Relaxed point defects in Ni3N (P6322)

Each is one defect in a periodic cell, named by the atoms that it adds and removes. Nearby atoms may have rearranged, and its site needn't be the most stable one. Unless it was free, the lattice is the bulk crystal's, which may come from another functional.

One interstitial C atom (CN16Ni48), relaxed in r2SCAN with the lattice free:
65
Lattice="-4.6058 -7.9792 -0.0003 -9.2131 0.0008 0.0003 2.304 -3.9906 -8.4581" pbc="T T T"
N -6.908 -9.31 -7.421
N -2.297 -9.18 -7.421
N -4.49 -5.382 -7.421
N -0.11 -5.385 -7.421
C -6.907 -3.989 -7.421
Ni -10.759 -10.62 -6.364
Ni -6.144 -10.643 -6.36
Ni -8.444 -9.304 -6.358
Ni -3.842 -9.286 -6.37
Ni -6.133 -7.982 -6.361
Ni -8.459 -6.668 -6.369
Ni -6.112 -5.317 -6.365
Ni -3.812 -3.992 -6.366
Ni 0.76 -4.013 -6.365
Ni -1.495 -7.951 -6.341
Ni -3.83 -6.695 -6.342
Ni -1.576 -5.303 -6.34
N -6.926 -6.684 -5.289
N -2.303 -6.65 -5.26
N -4.564 -2.661 -5.28
N -0.016 -2.623 -5.288
Ni -9.978 -9.304 -4.254
Ni -5.37 -6.653 -4.256
Ni -0.768 -3.986 -4.258
Ni -7.682 -2.669 -4.252
Ni -5.366 -9.273 -4.24
Ni -7.705 -7.993 -4.244
Ni -3.088 -7.985 -4.236
Ni -9.967 -6.663 -4.238
Ni -7.658 -5.321 -4.25
Ni -3.066 -5.302 -4.24
Ni -5.38 -3.981 -4.246
Ni -3.037 -2.68 -4.238
N -11.518 -9.311 -3.192
N -6.901 -9.305 -3.183
N -9.205 -5.316 -3.201
N -4.61 -5.323 -3.192
Ni -10.742 -7.981 -2.13
Ni -6.133 -7.963 -2.135
Ni -8.47 -6.668 -2.14
Ni -3.833 -6.661 -2.139
Ni -10.748 -5.282 -2.146
Ni -6.142 -5.316 -2.128
Ni -8.409 -4.003 -2.145
Ni -3.82 -3.996 -2.144
Ni -6.155 -2.674 -2.148
Ni -1.531 -2.664 -2.127
Ni -8.455 -1.33 -2.132
Ni -3.843 -1.313 -2.146
N -11.495 -6.613 -1.104
N -6.947 -6.648 -1.096
N -9.188 -2.694 -1.096
N -4.606 -2.661 -1.124
Ni -7.7 -7.983 -0.015
Ni -9.975 -6.653 -0.026
Ni -5.356 -6.627 -0.019
Ni -7.674 -5.312 -0.023
Ni -3.058 -5.297 -0.018
Ni -9.985 -3.992 -0.025
Ni -5.408 -3.961 -0.043
Ni -7.658 -2.676 -0.015
Ni -3.075 -2.705 -0.044
Ni -5.329 -1.311 -0.043
Ni -0.791 -1.327 -0.02
Ni -7.666 -0.02 -0.02
